Monoclinic CsKGe2F6 from first principles

CsKGe2F6 was modelled from KGeF3 (P21/m; itself a constructed crystal) by replacing 50% of the K by Cs in an ordered pattern.

Method
r2SCAN: meta-GGA DFT (our DFT code), gave the structure
HSE06: hybrid DFT (VASP), at the r2SCAN geometry
PBEsol: plane-wave DFT (our DFT code), relaxed for itself

Computing times, on virtual CPUs of a shared AMD EPYC server
Method | k-points | One run
r2SCAN (our DFT code) | 5×4×4 | 87 s on 1 CPU
PBEsol (our DFT code) | 5×4×4 | 35 s on 1 CPU
mBJ (VASP) | 5×4×4 | not given
MGGAC (VASP) | 5×4×4 | not given
HSE06 (VASP) | 3×3×2 | not given
HISS (our DFT code) | 3×3×2 | 54 s on 1 CPU
One run is the wall time to compute the 10-atom cell from scratch, at fixed geometry with those k-points, plus any analysis of its bands, orbitals and charges, which differs between methods.

Structure
The crystal is monoclinic (Pm). Its primitive cell in POSCAR format:
CsKGe2F6
1.0
5.0328 0 -0.1393
0 5.7906 0
-2.2205 0 7.0211
F Cs K Ge
6 1 1 2
Direct
0.7896 0.25 0.825
0.2156 0.75 0.1117
0.3135 0.019 0.6865
0.6672 0.9693 0.3416
0.6672 0.5307 0.3416
0.3135 0.481 0.6865
0.1501 0.25 0.2939
0.8431 0.75 0.6989
0.4461 0.25 0.8631
0.5943 0.75 0.151

Ge has 3 F at 1.83 to 1.84 Å.

Stability
At 0 K, r2SCAN finds no imaginary vibration at the zone centre. Its r2SCAN energy of mixing from KGeF3 and CsGeF3 in the P21/m structure is +14 meV/atom.

Properties
Property | r2SCAN | HSE06 | PBEsol
Band gap (eV) | 4.03 | 4.67 | 3.49
Formation energy (eV/atom) | −2.629 | n/a | −2.465
Volume per atom (Å³) | 20.28 | n/a | 20.16
Mean static permittivity | 6.4 | n/a | 8.9
Bulk modulus (GPa) | n/a | n/a | 14
Mean electronic permittivity | 2.36 | n/a | 2.50

In r2SCAN the gap is direct; the valence edge is mainly Ge s, F p and Ge p.